Relaxed surfaces of In8Te3As6 (P31m)

Miller indices refer to the conventional cell with roughly a = 7.5 Å, c = 21.2 Å. A slab's termination, or an adsorbate's site, needn't be the most stable one. Unless it was free, the lattice is the bulk crystal's, which may come from another functional.

A (0001) slab (12 As, 16 In and 6 Te atoms), relaxed in r2SCAN+rVV10 with the first 15 atoms held:
34
Lattice="7.4978 0 0 -3.7489 6.4933 0 0 0 32.7281" pbc="T T F"
In 4.996 0 12.098
In 1.251 2.166 12.098
In -2.498 4.327 12.098
As 5.001 0 14.71
As 1.249 2.163 14.71
As -2.5 4.331 14.71
In 0 0 15.596
In 3.749 2.164 15.599
In 0 4.329 15.599
As 0 0 18.204
As 3.749 2.164 18.213
As 0 4.329 18.213
In 2.495 0 19.098
In -1.247 2.16 19.098
In 2.502 4.333 19.098
Te 0 0 7.271
Te 3.749 2.164 7.274
Te 0 4.329 7.274
In 2.498 0 8.616
In -1.249 2.164 8.616
In 2.5 4.33 8.616
As 2.498 0 11.21
As -1.249 2.163 11.21
As 2.5 4.33 11.21
As 2.47 0 21.708
As -1.235 2.139 21.708
As 2.514 4.354 21.708
In 4.955 0 22.612
In 1.271 2.202 22.612
In -2.477 4.291 22.612
In 0 0 25.412
Te 4.759 0 25.37
Te 1.37 2.372 25.37
Te -2.379 4.121 25.37

A (10-10) slab (24 As, 32 In and 12 Te atoms), relaxed in r2SCAN+rVV10:
68
Lattice="7.4978 0 0 0 21.1398 0 0 0 25.5636" pbc="T T F"
Te 0.001 3.126 7.059
As 2.507 7.058 7.082
As 4.982 10.334 7.139
As 7.405 13.805 7.147
As 2.331 17.226 7.092
Te 5.169 20.663 7.079
In 2.205 4.591 7.637
In 4.657 18.08 7.804
In 4.84 7.885 7.924
In 7.251 11.356 7.92
In 2.193 14.793 7.917
Te 1.041 20.898 9.28
Te 3.805 3.065 9.433
In 6.465 4.076 9.431
In 1.373 7.623 9.428
In 3.857 11.089 9.427
In 1.278 18.153 9.389
In 3.758 21.132 9.429
In 6.323 14.577 9.451
As 6.398 6.689 9.644
As 1.361 10.228 9.641
As 3.828 13.698 9.629
As 6.302 17.187 9.623
Te 0.089 2.676 11.65
As 2.613 6.701 11.625
As 5.086 10.209 11.637
As 2.517 17.263 11.616
As 0.058 13.731 11.664
In 2.546 4.091 11.826
In 5.117 7.593 11.8
In 0.08 11.115 11.805
In 2.551 14.642 11.774
In 5.027 18.145 11.789
Te 5.11 20.913 11.814
In 6.295 4.091 13.738
Te 1.361 20.913 13.749
In 1.368 7.593 13.764
In 3.829 11.115 13.759
In 6.3 14.642 13.789
In 1.279 18.145 13.775
Te 3.838 2.676 13.914
As 6.362 6.701 13.939
As 1.337 10.209 13.926
As 3.807 13.731 13.9
As 6.266 17.263 13.947
As 2.649 6.689 15.919
As 5.11 10.228 15.922
As 0.079 13.698 15.935
As 2.553 17.187 15.94
Te 0.056 3.065 16.13
In 2.717 4.076 16.133
In 5.122 7.623 16.135
In 0.108 11.089 16.137
In 2.574 14.577 16.113
In 0.009 21.132 16.135
In 5.027 18.153 16.175
Te 4.79 20.898 16.284
In 1.091 7.885 17.64
In 3.502 11.356 17.644
In 5.941 14.793 17.647
In 0.908 18.08 17.76
In 5.954 4.591 17.927
As 1.234 10.334 18.425
As 3.656 13.805 18.417
Te 3.75 3.126 18.505
As 6.256 7.058 18.482
As 6.08 17.226 18.471
Te 1.42 20.663 18.484

A (10-11) slab (24 As, 32 In and 12 Te atoms), relaxed in r2SCAN+rVV10 with the first 40 atoms held:
68
Lattice="7.4978 0 0 3.7489 22.1146 0 0 0 30.2177" pbc="T T F"
In 3.749 8.768 11.713
In 5.018 16.11 11.668
In 2.434 1.422 11.839
Te 5.114 18.796 12.319
As 2.497 3.94 12.499
As 3.749 11.261 12.479
In 6.244 12.116 12.741
In 5 4.788 12.757
Te 7.498 21.557 13.377
As 4.997 7.286 13.52
As 6.221 14.613 13.508
In 6.183 0.852 13.692
In 7.498 8.135 13.783
In 8.708 15.464 13.77
As 6.245 3.307 14.559
As 7.498 10.635 14.551
Te 8.516 18.101 14.58
In 3.749 18.291 14.638
In 1.251 4.154 14.822
In 2.502 11.481 14.806
Te 3.749 21.252 15.548
As 1.249 6.65 15.593
As 2.513 13.984 15.554
In 2.629 0.184 15.869
In 3.749 7.5 15.852
In 5.018 14.819 15.872
As 2.505 2.671 16.633
As 3.749 9.999 16.62
Te 5.114 17.407 16.841
In 4.996 3.518 16.893
In 6.25 10.843 16.883
Te 7.498 20.286 17.515
As 5.001 6.015 17.66
As 6.262 13.335 17.669
In 7.498 6.861 17.92
In 8.767 14.203 17.875
In 9.932 21.63 18.046
Te 8.863 16.889 18.526
As 6.245 2.034 18.706
As 7.498 9.355 18.686
Te 7.389 1.962 7.019
In 2.15 3.049 8.095
As 2.39 5.585 8.205
Te 3.653 0.978 9.247
In 4.714 6.259 9.196
As 4.839 8.824 9.266
In 6.208 2.167 9.501
In 7.147 9.565 10.23
As 7.328 12.135 10.298
As 6.273 4.595 10.452
In 1.286 5.44 10.627
Te 7.433 0.258 11.238
In 9.655 12.914 11.201
As 9.951 15.467 11.25
As 8.756 7.917 11.481
In 0.931 3.327 18.586
In 2.526 10.13 18.981
In 3.363 6.601 19.6
As 2.551 12.662 19.641
As 1.047 5.484 19.966
In 5.025 13.567 20.071
In 5.834 9.899 20.613
Te 4.779 16.238 20.77
In 7.497 16.298 20.817
As 3.543 8.746 21.017
In 8.384 12.973 21.614
As 6.026 12.036 22.043
Te 8.885 15.292 22.975

A (10-11) slab (36 As, 48 In and 18 Te atoms), relaxed in r2SCAN+rVV10 with the first 40 atoms held:
102
Lattice="7.4978 0 0 3.7489 22.1146 0 0 0 36.4248" pbc="T T F"
In 3.749 18.291 14.638
In 1.251 4.154 14.822
In 2.502 11.481 14.806
Te 3.749 21.252 15.548
As 1.249 6.65 15.593
As 2.513 13.984 15.554
In 2.629 0.184 15.869
In 3.749 7.5 15.852
In 5.018 14.819 15.872
As 2.505 2.671 16.633
As 3.749 9.999 16.62
Te 5.114 17.407 16.841
In 4.996 3.518 16.893
In 6.25 10.843 16.883
Te 7.498 20.286 17.515
As 5.001 6.015 17.66
As 6.262 13.335 17.669
In 7.498 6.861 17.92
In 8.767 14.203 17.875
In 9.932 21.63 18.046
Te 8.863 16.889 18.526
As 6.245 2.034 18.706
As 7.498 9.355 18.686
In 2.495 10.209 18.948
In 1.251 2.882 18.964
Te 3.749 19.651 19.584
As 1.249 5.38 19.727
As 2.472 12.706 19.715
In 6.183 21.06 19.899
In 3.749 6.229 19.99
In 4.959 13.558 19.977
As 2.497 1.401 20.766
As 3.749 8.728 20.758
Te 4.767 16.195 20.787
In 7.498 16.385 20.845
In 5 2.247 21.029
In 6.25 9.575 21.013
As 4.997 4.743 21.8
As 6.262 12.078 21.761
Te 7.498 19.346 21.755
Te 7.397 1.912 7.023
In 2.152 3.034 8.066
As 2.384 5.567 8.172
Te 3.679 0.957 9.195
In 4.711 6.194 9.181
As 4.864 8.761 9.189
In 6.235 2.14 9.511
In 7.157 9.487 10.196
As 7.327 12.055 10.207
As 6.263 4.56 10.489
In 1.262 5.462 10.588
In 9.628 12.769 11.195
As 9.787 15.341 11.178
Te 7.471 0.244 11.259
As 8.759 7.904 11.512
In 3.769 8.762 11.616
In 2.483 1.486 11.744
In 4.634 15.909 12.079
Te 5.065 18.611 12.195
As 2.477 3.984 12.469
As 3.774 11.222 12.499
In 6.281 12.075 12.658
In 4.99 4.792 12.806
Te 7.484 21.621 13.336
As 4.974 7.308 13.51
As 6.291 14.538 13.539
In 6.194 0.858 13.691
In 8.785 15.477 13.675
In 7.478 8.127 13.829
As 7.492 10.638 14.546
Te 8.524 18.116 14.474
As 6.248 3.3 14.574
In 7.493 5.604 22.021
In 8.772 12.935 22.105
In 10.145 20.291 22.148
As 6.305 0.727 22.766
As 7.493 8.09 22.817
In 2.49 8.971 23.057
Te 8.833 15.519 23.08
In 1.291 1.566 23.163
As 1.289 4.107 23.787
As 2.479 11.438 23.935
Te 3.731 18.555 23.994
In 5.884 20.208 23.954
In 4.989 12.33 24.058
In 3.788 4.902 24.183
In 4.732 1.359 24.752
As 3.771 7.44 24.813
Te 5.157 15.01 24.766
As 2.397 0.292 25.227
In 6.278 8.232 25.187
In 7.168 4.681 25.755
As 6.281 10.767 25.827
As 4.88 3.504 26.169
In 8.749 11.646 26.346
In 2.123 7.976 26.763
Te 8.568 14.317 27.031
In 3.789 14.364 27.041
As 7.327 6.815 27.181
In 4.626 11.032 27.82
As 2.282 10.064 28.262
Te 5.152 13.325 29.205

A (20-21) slab (48 As, 64 In and 24 Te atoms), relaxed in r2SCAN+rVV10 with the first 50 atoms held:
136
Lattice="7.4978 0 0 3.7489 42.7754 0 0 0 26.9266" pbc="T T F"
In 2.502 13.841 11.124
In 8.749 28.146 11.129
Te 3.749 2.065 11.501
As 2.513 16.42 11.54
As 8.746 30.728 11.522
In 5.018 17.309 11.618
In 6.378 3.147 11.667
In 3.749 31.606 11.658
Te 5.114 20.061 11.872
As 6.253 5.718 12.062
As 3.749 34.191 12.055
In 1.247 6.594 12.197
In 6.25 35.066 12.186
Te 7.498 22.947 12.518
As 1.252 9.176 12.593
In 2.434 24.387 12.626
As 6.262 37.65 12.563
In 3.749 10.052 12.728
In 8.767 38.522 12.755
As 3.749 12.63 13.124
As 2.497 26.942 13.127
In 6.244 13.513 13.259
In 5 27.818 13.264
Te 8.863 41.224 13.339
Te 7.498 1.395 13.588
As 6.221 16.095 13.656
As 4.997 30.399 13.665
In 8.708 16.976 13.791
In 7.498 31.278 13.798
In 2.434 2.801 13.918
As 2.497 5.389 14.206
Te 8.516 19.702 14.21
In 3.749 19.899 14.24
As 7.498 33.862 14.195
In 5 6.265 14.338
In 9.999 34.736 14.333
As 4.997 8.848 14.731
Te 3.749 22.96 14.71
As 10.011 37.315 14.749
In 5.018 38.204 14.827
In 7.498 9.726 14.867
In 6.378 24.042 14.876
Te 5.114 40.956 15.081
As 7.498 12.31 15.264
As 6.253 26.613 15.271
In 2.502 13.185 15.395
In 8.745 27.489 15.406
Te 3.749 1.066 15.727
As 2.513 15.77 15.772
As 8.75 30.071 15.802
Te 5.029 20.229 6.814
Te 3.714 2.846 6.977
As 2.669 16.099 7.355
As 9.022 30.324 7.478
As 3.488 34.699 7.547
As 6.158 6.665 7.569
In 2.669 25.119 7.601
In 4.655 17.697 7.761
In 5.952 4.14 7.862
Te 7.215 23.97 8.018
In 3.392 32.129 7.968
As 5.953 38.183 8.048
As 1.034 10.037 8.097
In 7.105 21.168 8.302
In 5.793 35.609 8.415
In 0.977 7.488 8.459
As 3.444 13.776 8.569
As 9.673 28.146 8.555
Te 8.757 41.635 8.574
In 3.317 11.046 8.944
In 8.282 38.943 8.867
Te 7.462 2.175 9.22
In 2.465 3.494 9.324
In 8.99 17.429 9.332
As 6.42 16.732 9.417
In 7.705 31.71 9.378
In 5.837 14.214 9.461
In 4.578 28.5 9.468
As 5.174 31.007 9.468
Te 9.136 20.189 9.752
As 7.501 34.313 9.898
As 2.549 6.035 9.959
In 5.06 6.946 9.982
In 9.979 35.241 9.97
Te 3.571 23.633 10.212
As 4.963 9.531 10.437
In 7.486 10.32 10.527
As 9.993 37.828 10.478
In 4.986 38.789 10.476
In 6.17 24.573 10.555
Te 4.746 41.535 10.889
As 7.494 12.919 10.998
As 6.25 27.174 10.981
In 7.474 41.81 11.024
In 6.247 2.425 15.949
In 5.069 16.395 16.04
In 3.787 30.826 16.013
As 6.298 5.036 16.298
As 3.792 33.469 16.26
In 1.298 5.959 16.54
In 6.315 34.233 16.565
Te 4.717 19.173 16.837
As 6.313 36.894 16.763
As 1.295 8.572 16.869
In 3.815 9.525 17.02
Te 7.516 22.538 16.991
In 8.773 37.876 17.08
In 2.508 23.882 17.258
As 3.873 12.139 17.39
As 2.473 26.467 17.487
Te 8.573 40.638 17.481
In 3.806 41.069 17.513
In 2.332 2.551 17.644
In 6.472 12.969 17.647
In 8.511 16.702 17.636
In 4.984 27.351 17.601
In 7.366 30.629 18
In 4.688 6.003 18.134
In 9.651 34.295 18.119
Te 7.437 1.218 18.206
As 6.244 15.577 18.25
As 4.834 29.881 18.188
Te 2.396 19.016 18.363
In 4.631 37.596 18.615
As 2.4 4.872 18.719
In 7.112 9.461 18.704
As 7.398 33.164 18.741
In 6.04 24.125 18.843
In 8.21 27.964 19.013
As 4.809 8.347 19.205
Te 3.836 22.52 19.243
As 9.809 36.658 19.22
Te 5.25 40.069 19.66
In 2.649 11.672 19.811
As 7.402 11.744 19.816
As 6.161 26.436 19.828

A (20-21) slab (48 As, 64 In and 24 Te atoms), relaxed in r2SCAN+rVV10 with the first 50 atoms held:
136
Lattice="7.4978 0 0 3.7489 42.7754 0 0 0 26.8039" pbc="T T F"
In 6.25 14.171 11.064
In 4.996 28.475 11.075
Te 7.498 2.052 11.396
As 6.262 16.756 11.44
In 2.434 3.493 11.503
As 5.001 31.057 11.471
In 8.767 17.627 11.633
In 7.498 31.932 11.606
As 2.497 6.048 12.005
As 7.498 34.51 12.001
In 5 6.923 12.142
In 9.992 35.394 12.137
Te 8.863 20.329 12.216
As 4.997 9.504 12.543
Te 3.749 23.276 12.466
As 9.97 37.975 12.534
In 7.498 10.383 12.676
In 4.959 38.856 12.669
In 6.183 24.682 12.796
As 7.498 12.967 13.073
As 6.245 27.27 13.084
Te 4.767 41.583 13.088
In 7.498 41.779 13.118
In 2.502 13.841 13.211
In 8.749 28.146 13.216
Te 3.749 2.065 13.588
As 2.513 16.42 13.627
As 8.746 30.728 13.609
In 5.018 17.309 13.705
In 3.749 31.606 13.745
In 6.378 3.147 13.754
Te 5.114 20.061 13.959
As 6.253 5.718 14.149
As 3.749 34.191 14.142
In 1.247 6.594 14.284
In 6.25 35.066 14.273
Te 7.498 22.947 14.605
As 6.262 37.65 14.649
As 1.252 9.176 14.68
In 2.434 24.387 14.712
In 3.749 10.052 14.815
In 8.767 38.522 14.842
As 3.749 12.63 15.21
As 2.497 26.942 15.214
In 6.244 13.513 15.346
In 5 27.818 15.351
Te 8.863 41.224 15.425
Te 7.498 1.395 15.675
As 6.221 16.095 15.743
As 4.997 30.399 15.752
Te 7.467 3.114 6.98
As 6.387 16.184 7.339
As 5.258 31.088 7.278
Te 8.788 20.552 7.395
As 2.396 7.064 7.499
As 7.382 35.239 7.492
In 2.162 4.547 7.725
In 8.299 17.905 7.743
In 7.23 32.648 7.871
As 4.76 10.318 7.997
Te 3.623 24.308 7.99
As 9.974 38.691 8.003
In 9.712 36.08 8.345
In 4.751 7.769 8.39
As 5.858 28.743 8.43
As 7.273 14.019 8.554
Te 5.986 41.905 8.743
In 7.043 11.31 8.79
In 5.7 25.993 8.813
In 4.807 39.394 8.941
Te 3.738 2.67 9.125
In 5.195 17.717 9.246
In 3.957 32.097 9.315
In 6.324 3.787 9.404
In 2.169 14.516 9.441
As 2.626 17.018 9.384
In 8.281 28.859 9.376
As 8.922 31.389 9.397
Te 4.823 20.442 9.465
As 6.329 6.355 9.917
In 1.319 7.321 9.938
In 7.504 20.959 9.872
As 3.789 34.703 9.883
In 6.287 35.535 9.894
Te 7.39 23.915 10.27
Te 8.315 41.806 10.322
As 1.209 9.913 10.358
In 2.537 24.909 10.426
In 8.808 38.973 10.371
In 3.762 10.625 10.46
As 6.334 38.079 10.532
As 2.457 27.529 10.92
As 3.779 13.193 10.959
In 8.773 16.855 15.981
In 7.545 31.122 15.95
In 2.465 2.739 16.123
As 2.549 5.351 16.235
As 7.548 33.785 16.19
Te 8.607 19.634 16.266
In 5.049 6.242 16.509
In 3.858 19.889 16.451
In 10.075 34.528 16.525
As 5.046 8.842 16.773
As 10.071 37.253 16.78
Te 3.768 22.989 16.875
In 7.531 9.774 17.029
In 6.387 24.113 17.032
In 5.136 38.093 17.021
As 7.449 12.358 17.38
As 6.214 26.703 17.401
Te 5.436 40.903 17.377
In 2.436 13.286 17.516
In 8.694 27.648 17.534
In 6.032 2.915 17.6
In 4.818 16.35 17.997
In 3.6 30.852 17.961
In 10.342 40.658 17.981
Te 3.801 1.396 18.118
In 1.008 6.368 18.097
As 8.551 30.18 18.142
In 5.883 34.489 18.059
As 2.254 15.807 18.157
In 3.46 9.842 18.626
Te 5.431 19.03 18.559
As 6.217 5.221 18.673
As 3.624 33.414 18.695
In 8.325 37.761 18.664
In 5.612 13.662 18.906
In 2.186 24.364 18.854
In 4.447 28.167 18.923
Te 7.547 22.695 19.101
As 1.169 8.68 19.181
As 5.999 36.838 19.202
As 3.561 12.159 19.684
As 2.373 26.711 19.758
Te 8.772 40.09 20.088

A (21-31) slab (60 As, 80 In and 30 Te atoms), relaxed in r2SCAN+rVV10 with the first 62 atoms held:
170
Lattice="19.8372 0 0 -7.0847 21.2818 0 0 0 26.4302" pbc="T T F"
In 7.559 8.373 11.127
In 5.196 15.419 11.127
As 0.95 7.492 11.226
As -1.417 14.532 11.234
Te 3.087 0.461 11.297
In 1.068 4.903 11.486
In -1.417 11.941 11.535
As 11.807 11.062 11.639
In -3.816 18.995 11.553
Te 14.169 3.477 11.694
As 9.467 18.111 11.66
In 11.808 8.466 11.936
In 9.45 15.515 11.947
As 5.194 7.587 12.046
As 2.834 14.636 12.046
Te 7.732 0.564 12.185
In 2.834 12.038 12.347
As 16.061 11.156 12.449
In 0.502 19.091 12.378
Te 18.42 3.915 12.467
In 5.171 5.017 12.467
As 13.671 18.204 12.464
Te 11.852 0.615 12.621
In 18.42 0.838 12.824
As 9.442 7.68 12.85
In 16.056 8.561 12.752
In 13.693 15.609 12.758
As 7.085 14.73 12.858
In 9.348 5.087 13.069
In 4.731 19.178 13.126
In 7.085 12.133 13.16
As -1.884 18.294 13.241
Te 2.834 3.666 13.319
As 0.471 11.25 13.261
In 0.474 8.656 13.565
In -1.888 15.702 13.564
Te 15.84 0.744 13.735
As 13.702 7.775 13.664
As 11.336 14.815 13.672
In 13.82 5.186 13.923
In 11.336 12.224 13.973
In 8.936 19.278 13.99
Te 7.085 3.76 14.132
As 4.723 11.345 14.077
As 2.382 18.394 14.098
In 4.724 8.749 14.374
In 2.365 15.798 14.385
As -1.89 7.87 14.484
As -4.251 14.919 14.484
Te 0.648 0.847 14.623
In 15.586 12.321 14.785
In 13.255 19.374 14.816
Te 11.336 4.198 14.905
In 17.923 5.3 14.905
As 8.976 11.439 14.887
As 6.586 18.487 14.902
Te 4.767 0.898 15.059
In 8.972 8.844 15.19
In 6.608 15.892 15.196
In 11.336 1.121 15.262
As 2.358 7.963 15.288
As 0 15.013 15.296
Te 3.789 2.739 6.042
As 0.523 7.208 7.165
Te 12.665 3.522 7.339
As -1.882 14.182 7.303
As 10.917 10.69 7.465
As 9.01 17.616 7.633
As 2.942 7.238 7.656
As 0.57 14.238 7.735
Te -0.967 21.247 7.823
In 3.069 0.445 7.879
Te 16.791 3.942 7.885
In 3.357 4.655 7.876
In -0.514 4.947 7.914
Te 3.134 21.182 7.992
As 14.449 10.949 8.147
In -2.9 11.905 8.102
As 11.455 17.729 8.109
In 12.702 0.959 8.401
In 10.284 8.424 8.354
In 8.043 15.363 8.516
As 7.831 7.505 8.574
As 5.546 14.529 8.595
In 1.236 11.951 8.765
In -1.164 18.709 8.917
In 14.633 8.558 9.113
As -3.593 17.945 9.073
In 12.128 15.465 9.163
Te 1.276 3.249 9.268
As -0.942 10.614 9.276
Te 15.095 0.273 9.39
In -0.815 8.007 9.377
In -3.131 15.372 9.419
In 8.106 5.155 9.47
In 5.648 12.127 9.519
In 3.306 18.961 9.514
As 12.351 7.287 9.604
In 10.014 11.522 9.74
As 9.967 14.133 9.744
In 7.807 18.791 9.746
In 12.393 4.667 9.8
Te 5.579 3.863 9.862
As 3.343 10.874 9.952
As 1.005 17.821 10.056
Te 19.029 0.218 10.227
In 3.287 8.128 10.165
In 0.925 15.161 10.254
In 5.707 0.933 10.438
As 16.608 7.387 10.398
As 14.275 14.509 10.351
In 16.416 4.744 10.501
In 11.789 18.745 10.614
In 14.153 11.86 10.671
Te 9.907 3.508 10.759
As 7.609 10.978 10.81
As 5.384 18.05 10.768
As 10.912 18.467 15.535
In 2.331 5.375 15.568
In 0.181 12.387 15.631
As 13.245 11.526 15.697
In -2.282 19.421 15.665
Te 15.571 4.163 15.902
As 6.586 7.952 16.039
In 11.045 15.908 16.045
In 13.389 8.92 16.072
As 4.247 15.012 16.079
Te 8.792 0.961 16.212
As -2.265 11.403 16.318
In 6.685 5.345 16.505
In 4.244 12.352 16.508
In 1.915 19.452 16.53
As -4.755 18.783 16.602
Te 0.006 4.38 16.681
Te 18.77 0.913 16.848
As 10.967 8.105 16.803
As 8.608 15.21 16.806
In -4.892 16.123 16.803
Te 13.543 1.143 16.885
In -2.303 8.694 17.011
In 1.331 9.369 17.338
In 8.402 12.64 17.319
In -0.925 16.501 17.253
In 6.223 19.705 17.316
In 3.665 1.721 17.374
In 10.746 5.562 17.466
Te 4.14 4.598 17.607
As 1.866 11.884 17.568
As -0.495 18.986 17.588
In 12.272 12.937 17.695
In 14.581 6.051 17.814
In -2.613 13.391 17.795
In 10.632 19.539 17.893
As 15.109 8.527 18.039
As 12.716 15.46 18.028
In 4.698 16.747 18.022
In 6.992 9.618 18.068
As 6.043 11.985 18.389
As 3.799 19.111 18.377
Te 8.389 4.696 18.532
In 9.798 9.703 18.517
In 7.538 16.869 18.542
In -6.374 20.07 18.458
As -2.952 15.654 18.733
As -0.505 8.456 18.865
As 8.288 19.285 19.102
Te 12.712 4.665 19.187
As 10.317 12.133 19.179
In 0.706 5.972 19.253
Te 2.381 0.836 19.552
